Relaxed structures from a DFT study of an O vacancy holding one H in amorphous In-Ga oxide (In:Ga = 3:1)

They can include metastable forms and reference structures, such as a clean host or a free molecule. Learned potentials proposed many of the starting structures, and made any amorphous part.

A periodic cell (Ga18HIn54O107, charge +1), relaxed in r2SCAN:
180
Lattice="13.2113 0 0 0 13.2113 0 0 0 13.2113" pbc="T T T"
In 6.265 7.632 0.207
O 12.383 11.545 0.168
O 1.807 12.115 0.168
O 11.534 1.129 0.402
O 0.901 1.52 0.548
O 9.548 3.651 0.639
O 12.186 8.784 0.562
In 5.537 11.254 0.592
In 8.54 9.96 0.658
In 7.799 0.337 0.828
O 2.869 3.733 0.786
In 4.801 2.543 0.874
O 7.666 6.054 0.956
O 12.228 5.51 1.052
O 1.65 6.994 1.092
In 0.72 10.558 1.197
In 2.548 0.434 1.297
In 3.322 8.393 1.264
In 10.864 12.37 1.35
O 5.824 4.157 1.482
Ga 12.783 1.717 1.821
O 4.835 9.809 1.821
O 7.383 11.527 1.776
O 4.995 7.14 1.887
O 7.592 8.438 1.868
O 6.578 1.628 1.996
O 10.222 7.101 1.961
Ga 0.287 6.324 2.091
In 10.74 4.632 2.248
O 9.902 10.538 2.227
O 9.3 0.196 2.264
Ga 2.212 3.973 2.441
Ga 8.474 6.721 2.506
O 2.265 9.978 2.545
H 4.566 12.328 2.478
O 3.79 1.6 2.588
Ga 5.109 5.468 2.591
In 11.249 8.972 2.58
O 12.193 0.182 2.805
O 11.665 2.819 2.784
In 7.298 3.388 3.036
O 12.833 10.4 3.046
O 1.134 2.556 3.07
O 8.91 4.813 3.192
O 12.864 7.653 3.196
O 1.837 12.875 3.249
In 6.153 9.065 3.267
Ga 8.525 11.727 3.337
O 3.52 4.913 3.358
O 0.946 5.13 3.381
In 5.475 0.517 3.531
O 6.344 5.071 3.886
In 3.286 11.38 3.871
In 10.549 1.065 4.027
In 1.129 8.977 4.077
O 8.8 2.311 4.245
O 2.969 7.961 4.174
In 0.026 12.123 4.157
O 8.376 7.237 4.28
In 2.478 1.481 4.395
O 11.411 5.061 4.384
O 7.141 12.719 4.395
O 7.911 10.093 4.455
O 9.907 12.249 4.46
In 12.955 3.501 4.569
O 10.812 8.736 4.675
O 4.958 10.434 4.682
O 6.042 2.204 4.753
In 2.41 6.023 4.796
O 5.796 7.773 4.827
In 11.91 6.982 5.046
O 3.904 0.051 5.116
Ga 9.03 8.719 5.114
O 1.469 10.82 5.215
In 9.711 3.963 5.335
O 11.334 2.482 5.535
In 6.956 6.217 5.517
O 3.13 3.301 5.559
O 0.716 7.398 5.604
O 0.938 1.946 5.74
O 12.154 12.892 5.694
In 7.705 1.193 5.77
In 4.265 8.646 5.793
Ga 4.947 3.129 5.918
In 6.71 11.119 5.93
O 0.587 4.521 6.446
In 10.311 11.98 6.446
O 8.787 5.509 6.505
O 5.871 4.569 6.556
O 3.314 6.597 6.629
O 9.427 0.575 6.809
O 8.968 8.383 6.949
In 12.687 1.16 7.048
O 8.466 2.873 6.968
O 11.422 6.415 6.998
O 6.382 13.022 6.974
Ga 1.885 3.235 7.065
In 4.319 0.087 7.308
O 3.038 9.271 7.326
O 5.723 9.741 7.254
In 1.365 10.894 7.333
O 4.692 2.075 7.432
O 8.391 11.177 7.416
In 1.651 7.737 7.47
O 6.398 6.829 7.627
Ga 12.732 5.338 7.725
Ga 9.746 6.844 7.71
O 11.295 10.878 7.826
O 3.185 11.74 7.831
In 4.635 5.622 7.956
In 7.656 4.473 8.09
O 0.349 9.249 8.134
Ga 9.601 1.835 8.229
O 0.467 12.67 8.191
O 1.031 2.121 8.388
O 2.969 4.182 8.381
Ga 6.534 8.467 8.363
O 11.416 1.759 8.552
In 9.62 9.811 8.59
O 0.647 6.432 8.744
Ga 4.154 10.294 8.672
In 7.306 12.51 8.797
O 11.874 4.452 9.031
O 5.917 4.273 9.245
O 8.889 5.967 9.165
O 10.525 7.943 9.225
In 4.365 2.696 9.418
O 5.361 11.663 9.394
Ga 1.565 0.443 9.505
O 8.739 0.698 9.495
O 8.893 3.29 9.492
O 3.394 0.76 9.631
O 7.85 8.998 9.58
In 12.374 11.485 9.605
In 12.597 8.067 9.683
O 5.23 8.854 9.688
O 4.137 6.364 9.896
In 12.75 2.768 10.012
O 2.939 9.669 10.035
In 2.189 5.351 10.132
O 5.937 1.405 10.198
In 10.271 4.669 10.297
O 10.373 10.739 10.342
O 1.113 12.142 10.634
O 7.677 11.833 10.728
In 7.72 2.166 10.823
In 8.705 7.46 10.791
Ga 3.713 8.055 10.77
In 6.315 10.289 10.831
O 12.884 9.759 10.905
O 11.66 13.052 10.879
O 0.903 1.468 11.002
O 1.977 7.257 10.976
O 0.906 4.109 11.095
In 5.572 5.152 11.121
In 9.605 12.611 11.077
In 4.785 0.029 11.244
O 3.839 3.848 11.172
O 11.144 3.105 11.394
O 12.274 6.99 11.514
O 6.838 6.741 11.57
In 2.356 10.837 11.627
O 7.094 3.826 12.007
O 9.568 5.771 11.954
O 4.412 11.293 11.977
In 2.111 2.849 12.238
In 11.232 10.05 12.187
In 0.007 0.031 12.299
O 8.89 1.211 12.359
O 9.61 8.58 12.445
In 0.724 7.731 12.528
O 4.328 7.993 12.535
O 3.668 1.32 12.791
Ga 10.377 2.316 12.834
O 6.75 9.697 12.765
Ga 8.283 4.794 13.028
O 9.668 11.559 12.953
O 6.065 13.131 13.013
O 1.863 9.402 13.069
In 10.954 6.963 13.16

A periodic cell (Ga18HIn54O107, charge +1), relaxed in HSE06:
180
Lattice="13.2113 0 0 0 13.2113 0 0 0 13.2113" pbc="T T T"
In 6.267 7.633 0.198
O 12.396 11.555 0.175
O 1.838 12.11 0.201
O 11.529 1.125 0.392
O 0.893 1.507 0.57
O 9.573 3.668 0.61
O 12.175 8.806 0.556
In 5.569 11.236 0.576
In 8.548 9.953 0.652
O 2.836 3.732 0.819
In 7.777 0.366 0.855
In 4.758 2.562 0.94
O 7.669 6.057 0.943
O 12.22 5.542 1.059
O 1.648 7.027 1.085
In 3.33 8.413 1.234
In 0.728 10.564 1.193
In 2.53 0.437 1.326
In 10.859 12.362 1.333
O 5.802 4.162 1.501
Ga 12.765 1.705 1.814
O 4.848 9.814 1.806
O 7.409 11.533 1.76
O 4.976 7.133 1.862
O 10.214 7.131 1.935
O 7.575 8.446 1.851
O 6.562 1.644 2.026
Ga 0.291 6.348 2.084
O 9.309 0.207 2.237
In 10.748 4.632 2.232
O 9.909 10.544 2.227
Ga 2.196 3.986 2.478
Ga 8.48 6.724 2.487
O 2.268 9.979 2.537
H 4.561 12.329 2.516
O 3.772 1.584 2.616
Ga 5.097 5.48 2.605
In 11.257 8.977 2.568
O 12.173 0.182 2.809
O 11.661 2.823 2.757
In 7.287 3.406 3.039
O 12.843 10.408 3.042
O 1.128 2.575 3.113
O 8.919 4.813 3.162
O 12.873 7.67 3.194
In 6.146 9.057 3.258
Ga 8.536 11.719 3.334
O 1.824 12.877 3.274
O 3.513 4.923 3.392
O 0.948 5.163 3.379
In 5.47 0.513 3.553
O 6.345 5.072 3.884
In 3.282 11.376 3.867
In 10.511 1.097 3.957
In 1.124 8.997 4.072
O 8.771 2.326 4.234
O 2.958 8.006 4.211
In 0.016 12.126 4.155
O 8.34 7.238 4.257
In 2.46 1.47 4.422
O 11.415 5.049 4.375
O 7.926 10.088 4.445
O 7.146 12.711 4.384
O 9.904 12.295 4.46
In 12.938 3.483 4.586
O 10.806 8.696 4.646
O 4.962 10.435 4.67
O 6.034 2.172 4.793
In 2.408 6.077 4.781
O 5.763 7.755 4.794
In 11.92 6.966 5.033
O 3.893 0.037 5.121
Ga 9.031 8.696 5.096
O 1.473 10.819 5.216
In 9.706 3.958 5.322
O 11.298 2.455 5.48
In 6.936 6.218 5.51
O 3.135 3.22 5.603
O 0.709 7.402 5.598
In 7.718 1.182 5.762
O 0.909 1.933 5.754
In 4.283 8.667 5.798
O 12.209 12.82 5.753
In 6.732 11.104 5.916
Ga 4.946 3.083 5.969
In 10.322 11.991 6.437
O 0.563 4.491 6.469
O 8.767 5.494 6.482
O 5.853 4.552 6.556
O 3.295 6.59 6.63
O 9.396 0.547 6.838
O 8.987 8.368 6.927
O 8.482 2.864 6.958
O 11.412 6.382 6.974
O 6.402 12.996 6.959
In 12.708 1.12 7.072
Ga 1.872 3.223 7.082
O 5.75 9.718 7.211
In 4.35 0.044 7.271
O 3.059 9.277 7.335
In 1.366 10.909 7.328
O 8.402 11.156 7.402
O 4.703 2.022 7.48
In 1.654 7.751 7.452
O 6.377 6.831 7.598
Ga 12.734 5.35 7.738
Ga 9.746 6.833 7.694
O 11.274 10.889 7.832
In 4.63 5.616 7.944
O 3.17 11.762 7.858
In 7.656 4.456 8.069
O 0.369 9.261 8.117
Ga 9.599 1.822 8.23
O 0.472 12.654 8.242
Ga 6.53 8.463 8.348
O 1.038 2.1 8.407
O 2.974 4.174 8.388
O 11.422 1.781 8.525
In 9.624 9.796 8.578
O 0.647 6.463 8.734
Ga 4.144 10.298 8.683
In 7.333 12.476 8.774
O 11.891 4.476 9.062
O 8.891 5.956 9.146
O 5.921 4.267 9.224
O 10.535 7.935 9.197
O 5.392 11.631 9.336
In 4.363 2.687 9.438
O 8.726 0.691 9.502
O 8.884 3.277 9.48
Ga 1.568 0.442 9.554
O 7.856 8.974 9.558
In 12.35 11.491 9.606
O 3.379 0.782 9.746
In 12.591 8.082 9.662
O 5.236 8.86 9.674
O 4.161 6.362 9.886
In 12.756 2.784 10.013
In 2.223 5.344 10.139
O 2.958 9.678 10.065
O 5.92 1.443 10.278
In 10.254 4.651 10.28
O 10.346 10.732 10.333
O 7.666 11.833 10.717
O 1.114 12.153 10.688
In 7.73 2.162 10.826
In 8.7 7.455 10.779
Ga 3.731 8.052 10.767
In 6.306 10.301 10.814
O 12.85 9.777 10.863
O 11.639 13.027 10.89
O 0.868 1.481 11.029
O 2.017 7.232 10.992
O 0.939 4.103 11.087
In 5.601 5.139 11.094
In 9.587 12.591 11.081
O 3.849 3.865 11.174
In 4.772 0.089 11.319
O 11.129 3.09 11.37
O 12.297 7.04 11.517
O 6.84 6.737 11.57
In 2.387 10.863 11.64
O 9.592 5.786 11.927
O 7.137 3.85 11.977
O 4.437 11.328 11.961
In 11.233 10.051 12.173
In 13.204 0.028 12.3
In 2.115 2.856 12.252
O 8.877 1.205 12.372
O 9.613 8.578 12.427
In 0.751 7.736 12.512
O 4.346 8.033 12.531
O 6.766 9.701 12.742
O 3.66 1.349 12.842
Ga 10.374 2.31 12.82
O 9.694 11.526 12.944
Ga 8.309 4.816 13.009
In 10.966 6.987 13.146
O 1.855 9.418 13.052
O 6.055 13.13 13.06

A periodic cell (Ga18HIn54O107, charge -1), relaxed in r2SCAN:
180
Lattice="13.2113 0 0 0 13.2113 0 0 0 13.2113" pbc="T T T"
In 4.927 2.782 0.135
In 6.308 7.617 0.197
O 12.343 11.542 0.218
O 1.804 12.097 0.249
O 11.511 1.095 0.46
O 12.245 8.752 0.544
In 7.49 0.365 0.624
O 0.87 1.488 0.598
O 9.585 3.638 0.651
O 2.875 3.689 0.722
In 5.772 11.358 0.676
In 8.584 9.854 0.777
O 7.694 6.003 0.943
O 12.31 5.459 1.079
O 1.686 6.984 1.067
In 3.347 8.403 1.221
In 0.682 10.518 1.194
In 2.609 0.471 1.29
O 5.837 4.126 1.352
In 10.757 12.353 1.372
O 4.966 7.129 1.773
Ga 12.756 1.672 1.885
O 7.589 8.297 1.904
O 4.733 9.988 1.897
O 10.243 7.011 1.955
O 9.031 0.018 2.13
O 6.549 1.637 2.054
Ga 0.435 6.189 2.128
O 10.02 10.439 2.209
O 7.29 10.937 2.248
In 10.783 4.62 2.254
Ga 5.137 5.45 2.442
H 4.428 12.585 2.405
Ga 2.496 3.592 2.499
Ga 8.471 6.657 2.534
O 2.198 9.8 2.525
In 11.305 8.867 2.583
O 3.563 1.809 2.731
O 12.144 0.121 2.845
O 11.621 2.776 2.839
In 7.302 3.392 2.955
O 12.843 10.305 3.044
O 1.041 2.448 3.126
O 8.938 4.776 3.201
O 3.611 4.862 3.25
O 12.915 7.541 3.194
O 1.832 12.666 3.201
In 6.314 9.274 3.288
O 1.048 5.021 3.449
In 3.485 11.199 3.434
Ga 8.435 11.857 3.392
In 5.396 0.712 3.545
O 6.411 5.162 3.751
In 1.131 8.89 4.136
In 10.639 1.083 4.174
O 8.837 2.293 4.244
O 2.983 7.88 4.244
In 13.176 11.997 4.178
O 8.471 7.224 4.316
In 2.306 1.184 4.378
O 11.414 5.049 4.395
O 7.059 12.797 4.433
O 9.888 12.295 4.454
In 13.023 3.555 4.595
O 10.87 8.708 4.702
O 7.998 10.139 4.688
O 4.954 10.486 4.709
O 5.988 2.335 4.808
In 2.546 5.877 4.827
O 5.863 7.882 4.79
O 3.938 0.094 5.079
In 11.934 6.947 5.066
Ga 9.088 8.721 5.164
In 9.711 3.981 5.32
O 1.269 10.714 5.293
In 6.944 6.263 5.47
O 11.427 2.536 5.603
O 3.042 3.864 5.619
O 0.712 7.33 5.648
O 12.134 12.982 5.668
In 7.678 1.254 5.756
Ga 4.802 3.296 5.845
In 4.284 8.672 5.788
O 1.125 1.932 5.861
In 6.695 11.188 6
O 5.843 4.641 6.526
O 8.765 5.527 6.503
In 10.265 12.017 6.464
O 0.515 4.431 6.556
O 3.353 6.695 6.7
O 9.451 0.647 6.754
O 8.465 2.901 6.947
O 11.394 6.405 7.024
O 8.993 8.4 7.001
O 6.327 13.13 6.981
In 12.721 1.212 7.074
Ga 1.969 3.257 7.138
In 4.263 0.156 7.21
O 4.156 2.205 7.273
O 3.033 9.343 7.334
O 5.702 9.776 7.273
In 1.346 10.92 7.362
In 1.648 7.779 7.457
O 8.345 11.287 7.507
O 6.403 6.886 7.635
Ga 9.728 6.842 7.738
Ga 12.693 5.33 7.761
O 11.273 10.9 7.814
O 3.143 11.839 7.871
In 4.639 5.696 7.988
In 7.651 4.478 8.065
Ga 9.59 1.833 8.25
O 0.348 9.258 8.185
O 0.424 12.69 8.239
Ga 6.524 8.516 8.395
O 1.026 2.147 8.459
O 2.962 4.259 8.524
O 11.412 1.798 8.56
In 9.585 9.848 8.588
O 0.626 6.459 8.733
Ga 4.135 10.353 8.67
In 7.201 12.653 8.86
O 11.859 4.51 9.124
O 5.891 4.306 9.182
O 8.868 5.954 9.178
O 10.495 7.958 9.269
In 4.37 2.733 9.374
O 5.345 11.653 9.399
O 8.802 0.654 9.502
O 8.829 3.236 9.485
Ga 1.542 0.462 9.56
O 7.835 9.061 9.617
In 12.329 11.506 9.629
O 3.359 0.858 9.7
O 6.016 1.317 9.652
In 12.582 8.084 9.705
O 5.221 8.875 9.711
In 12.736 2.797 10.023
O 4.128 6.357 9.987
In 2.092 5.485 10.106
O 2.979 9.785 10.097
In 10.187 4.598 10.313
O 10.278 10.758 10.343
O 1.137 12.161 10.69
In 8.769 7.502 10.793
Ga 3.721 8.125 10.778
In 7.604 2.087 10.854
O 1.958 7.379 10.933
O 12.793 9.795 10.899
In 6.302 10.328 10.894
O 7.484 12.046 10.894
O 11.626 13.011 10.941
O 0.802 1.467 11.047
In 4.867 0.155 11.127
O 0.999 4.105 11.079
In 5.674 5.22 11.067
In 9.544 12.602 11.13
O 11.157 3.103 11.428
O 4.211 3.653 11.386
O 6.874 6.846 11.523
O 12.342 6.968 11.512
In 2.494 10.971 11.715
O 7.244 3.962 11.852
O 9.633 5.786 11.95
O 4.561 11.492 12.043
In 11.188 10.065 12.214
O 8.938 1.184 12.348
In 2.019 2.774 12.277
O 6.192 1.377 12.354
In 13.188 13.206 12.355
O 4.367 8.104 12.516
O 9.656 8.532 12.486
In 0.741 7.773 12.555
O 3.538 1.218 12.746
Ga 10.377 2.273 12.848
O 6.802 9.681 12.821
Ga 8.37 4.795 13.016
O 1.895 9.444 13.039
O 9.636 11.451 12.958
In 11.034 6.917 13.167

A periodic cell (Ga18HIn54O107, charge -1), relaxed in HSE06:
180
Lattice="13.2113 0 0 0 13.2113 0 0 0 13.2113" pbc="T T T"
In 4.88 2.837 0.082
In 6.309 7.623 0.19
O 12.358 11.542 0.228
O 1.844 12.077 0.292
O 11.498 1.088 0.459
O 12.253 8.751 0.531
In 7.464 0.386 0.642
O 0.852 1.459 0.613
O 9.608 3.652 0.625
O 2.827 3.692 0.72
In 5.809 11.354 0.671
In 8.596 9.847 0.776
O 7.681 5.986 0.938
O 12.307 5.476 1.093
O 1.685 6.992 1.069
In 3.356 8.398 1.198
In 0.696 10.514 1.197
In 2.607 0.475 1.293
O 5.809 4.082 1.369
In 10.754 12.334 1.368
O 4.944 7.09 1.723
Ga 12.733 1.653 1.889
O 10.238 7.017 1.928
O 7.575 8.292 1.88
O 4.76 9.98 1.88
O 6.604 1.623 2.129
Ga 0.441 6.194 2.137
O 9.031 13.21 2.109
In 10.787 4.613 2.244
O 10.054 10.413 2.174
O 7.318 10.917 2.262
Ga 5.129 5.431 2.433
H 4.426 12.597 2.398
Ga 2.497 3.579 2.505
Ga 8.474 6.655 2.513
O 2.214 9.777 2.524
In 11.326 8.856 2.569
O 3.547 1.795 2.726
O 11.626 2.78 2.832
O 12.128 0.114 2.856
In 7.307 3.4 2.964
O 12.862 10.305 3.035
O 1.041 2.455 3.143
O 8.944 4.77 3.182
O 12.926 7.548 3.199
O 1.839 12.645 3.235
O 3.601 4.854 3.252
In 6.343 9.278 3.298
In 3.522 11.177 3.361
Ga 8.414 11.898 3.392
O 1.044 5.035 3.469
In 5.395 0.734 3.569
O 6.406 5.154 3.74
In 1.133 8.894 4.146
In 10.651 1.083 4.188
In 13.173 11.985 4.186
O 8.855 2.295 4.258
O 8.433 7.233 4.289
O 2.966 7.878 4.283
In 2.292 1.173 4.375
O 11.411 5.047 4.391
O 7.05 12.8 4.45
O 9.868 12.312 4.464
In 13.021 3.563 4.596
O 10.858 8.669 4.671
O 7.992 10.127 4.707
O 4.944 10.493 4.694
O 5.995 2.334 4.844
In 2.556 5.872 4.832
O 5.841 7.882 4.773
O 3.948 0.149 5.08
In 11.94 6.938 5.064
Ga 9.087 8.705 5.151
In 9.719 3.979 5.317
O 1.192 10.684 5.332
In 6.927 6.266 5.453
O 11.437 2.535 5.588
O 3.051 3.865 5.645
O 0.695 7.335 5.654
O 12.132 12.982 5.672
In 7.686 1.26 5.759
In 4.282 8.689 5.782
O 1.139 1.916 5.875
Ga 4.804 3.287 5.877
In 6.706 11.185 6.01
O 5.838 4.653 6.519
O 8.753 5.523 6.479
In 10.251 12.026 6.467
O 0.5 4.413 6.573
O 3.338 6.689 6.708
O 9.432 0.641 6.771
O 8.482 2.902 6.946
O 11.389 6.383 7.014
O 9.021 8.396 6.987
O 6.331 13.123 6.989
In 12.735 1.2 7.078
Ga 1.96 3.258 7.147
In 4.274 0.152 7.181
O 4.179 2.191 7.302
O 3.038 9.342 7.338
O 5.701 9.779 7.261
In 1.644 7.783 7.443
In 1.351 10.916 7.379
O 8.34 11.287 7.513
O 6.387 6.902 7.614
Ga 9.732 6.839 7.728
Ga 12.696 5.338 7.775
O 11.249 10.911 7.811
O 3.149 11.851 7.859
In 7.661 4.474 8.045
In 4.64 5.702 7.977
O 0.366 9.254 8.196
Ga 9.587 1.827 8.259
O 0.424 12.671 8.275
Ga 6.513 8.521 8.39
O 11.414 1.801 8.542
O 1.02 2.134 8.467
O 2.969 4.252 8.531
In 9.576 9.845 8.583
O 0.634 6.469 8.736
Ga 4.133 10.363 8.673
In 7.193 12.654 8.868
O 11.86 4.52 9.138
O 5.903 4.31 9.154
O 8.875 5.947 9.161
O 10.499 7.957 9.259
In 4.374 2.738 9.385
O 5.352 11.643 9.394
O 8.788 0.654 9.512
O 8.821 3.23 9.48
Ga 1.537 0.468 9.593
O 7.837 9.042 9.601
In 12.293 11.513 9.619
O 6.008 1.318 9.691
In 12.576 8.099 9.7
O 5.228 8.888 9.712
O 3.343 0.889 9.761
In 12.726 2.804 10.01
O 4.146 6.364 9.971
In 2.111 5.483 10.104
O 2.994 9.796 10.115
In 10.174 4.584 10.303
O 10.256 10.756 10.333
O 1.156 12.181 10.741
In 8.781 7.506 10.781
Ga 3.732 8.127 10.776
In 7.6 2.088 10.865
O 12.763 9.821 10.867
In 6.294 10.338 10.892
O 7.484 12.034 10.883
O 11.606 12.985 10.949
In 5.717 5.234 11.023
O 1.992 7.353 10.96
O 0.749 1.471 11.061
O 1.024 4.092 11.058
In 9.525 12.587 11.135
In 4.853 0.188 11.161
O 11.14 3.088 11.409
O 4.257 3.701 11.372
O 6.893 6.847 11.53
O 12.362 7 11.511
In 2.513 10.979 11.732
O 7.279 3.98 11.825
O 9.653 5.796 11.93
O 4.568 11.524 12.046
In 11.191 10.068 12.207
In 1.947 2.759 12.308
O 8.92 1.179 12.353
O 6.172 1.414 12.382
In 13.168 13.19 12.35
O 4.384 8.141 12.509
O 9.669 8.532 12.47
In 0.759 7.767 12.558
O 3.505 1.257 12.75
Ga 10.369 2.263 12.836
O 6.817 9.69 12.809
Ga 8.39 4.81 13
O 1.89 9.446 13.033
O 9.654 11.434 12.95
In 11.047 6.928 13.154

A periodic cell (Ga18HIn54O107, charge +1), relaxed in r2SCAN:
180
Lattice="13.2113 0 0 0 13.2113 0 0 0 13.2113" pbc="T T T"
In 10.957 6.906 0.018
O 12.192 11.47 0.118
In 6.28 7.604 0.2
O 1.566 12.097 0.16
In 5.345 11.135 0.336
O 11.524 1.126 0.424
O 0.911 1.532 0.565
In 8.559 9.932 0.59
In 7.804 0.266 0.728
O 9.57 3.66 0.668
O 12.235 8.713 0.661
O 2.868 3.757 0.793
In 4.762 2.553 0.894
O 7.678 6.042 0.965
O 12.243 5.502 1.102
O 1.684 6.893 1.14
In 0.617 10.508 1.199
In 2.54 0.347 1.266
In 3.295 8.352 1.313
In 10.797 12.393 1.346
O 5.833 4.147 1.487
O 7.576 8.455 1.788
O 6.549 1.56 1.902
Ga 12.812 1.701 1.863
O 5.031 7.168 1.931
O 4.822 9.87 1.859
O 10.214 7.113 1.997
O 7.208 11.476 1.958
Ga 0.291 6.325 2.166
O 9.843 10.534 2.181
O 9.213 0.136 2.314
In 10.759 4.595 2.292
Ga 2.218 3.959 2.462
Ga 8.482 6.668 2.523
O 2.219 9.924 2.516
H 6.429 11.529 2.534
O 3.745 1.615 2.576
Ga 5.123 5.46 2.598
In 11.22 8.982 2.636
O 12.183 0.154 2.799
O 11.662 2.786 2.825
In 7.301 3.341 3.017
O 12.779 10.417 3.037
O 1.107 2.559 3.083
O 8.919 4.807 3.207
O 12.868 7.67 3.24
In 6.194 8.923 3.285
In 3.633 11.344 3.254
O 1.845 12.838 3.26
O 3.53 4.924 3.35
O 0.955 5.117 3.431
Ga 8.587 11.741 3.402
In 5.407 0.534 3.546
O 6.393 5.078 3.854
In 10.599 1.051 4.076
O 2.954 7.949 4.147
In 1.129 9.014 4.137
O 8.825 2.296 4.243
O 8.271 7.313 4.235
In 0.048 12.116 4.189
In 2.429 1.44 4.388
O 11.415 5.073 4.407
O 7.925 10.091 4.435
O 7.149 12.727 4.399
O 9.972 12.22 4.488
In 12.96 3.52 4.608
O 5.005 10.405 4.604
O 6.059 2.247 4.698
O 10.784 8.71 4.71
In 2.433 6.008 4.83
O 5.737 7.728 4.887
In 11.936 6.986 5.087
O 3.93 0.24 5.189
Ga 9.007 8.723 5.16
O 1.229 10.756 5.317
In 9.707 3.962 5.356
In 6.955 6.196 5.517
O 11.325 2.511 5.578
O 3.111 3.376 5.567
O 0.738 7.378 5.635
O 12.104 12.98 5.674
In 7.684 1.214 5.759
O 0.935 1.986 5.764
In 4.213 8.715 5.75
Ga 4.929 3.134 5.885
In 6.694 11.118 5.896
O 0.576 4.551 6.482
O 5.864 4.569 6.53
O 8.807 5.54 6.489
In 10.306 11.989 6.481
O 3.319 6.627 6.654
O 9.33 0.544 6.892
O 8.462 2.889 6.964
O 8.903 8.398 6.98
O 6.339 13.018 6.953
In 12.673 1.199 7.064
Ga 1.881 3.267 7.069
O 11.439 6.474 7.052
In 4.277 0.149 7.285
O 3.04 9.309 7.32
O 5.727 9.761 7.266
O 8.396 11.147 7.32
O 4.754 2.123 7.433
In 1.422 10.926 7.36
In 1.664 7.77 7.489
O 6.44 6.771 7.643
Ga 9.763 6.929 7.74
Ga 12.748 5.381 7.766
In 4.641 5.621 7.94
O 3.261 11.745 7.924
O 11.202 11.002 7.994
In 7.667 4.513 8.072
O 0.341 9.287 8.132
O 0.496 12.72 8.155
Ga 9.577 1.848 8.259
Ga 6.558 8.435 8.294
O 1.013 2.169 8.41
O 2.978 4.197 8.394
O 11.393 1.793 8.567
Ga 4.208 10.29 8.716
In 7.366 12.557 8.693
O 0.667 6.475 8.788
In 9.544 9.963 8.797
O 11.907 4.482 9.068
O 5.945 4.279 9.243
O 8.953 5.97 9.166
O 10.532 8.041 9.262
In 4.389 2.715 9.413
Ga 1.557 0.502 9.489
O 8.879 3.303 9.488
O 5.479 11.673 9.547
O 8.707 0.714 9.565
O 3.384 0.797 9.566
O 7.871 8.849 9.56
In 12.421 11.562 9.643
In 12.625 8.124 9.658
O 5.28 8.862 9.671
O 4.19 6.374 9.898
In 12.761 2.787 10.04
O 2.958 9.601 10.012
In 2.237 5.324 10.148
O 5.907 1.418 10.234
O 8.166 11.412 10.222
In 10.276 4.646 10.291
O 10.615 10.7 10.559
O 1.077 12.201 10.596
In 6.544 10.232 10.711
In 7.689 2.198 10.824
In 8.759 7.406 10.807
Ga 3.769 8.049 10.786
O 13.162 9.758 10.928
O 11.654 13.174 10.871
O 0.917 1.488 11.025
O 2.06 7.194 11.044
O 0.91 4.14 11.136
In 5.591 5.156 11.112
In 9.657 12.613 11.128
O 3.843 3.859 11.174
In 4.705 13.2 11.171
O 11.174 3.14 11.428
In 2.093 10.691 11.543
O 6.865 6.746 11.574
O 12.234 7.156 11.561
O 7.099 3.854 12.012
O 9.599 5.753 11.978
O 4.041 11.396 11.987
In 11.464 9.797 12.186
In 13.181 0.054 12.329
O 8.885 1.293 12.341
In 2.109 2.849 12.264
O 9.642 8.58 12.471
In 0.79 7.59 12.572
O 4.357 8.036 12.577
O 6.75 9.723 12.691
O 6.227 12.838 12.742
O 3.689 1.288 12.802
Ga 10.386 2.33 12.842
Ga 8.297 4.776 13.05
O 1.826 9.332 13.119
O 9.205 11.866 13.088
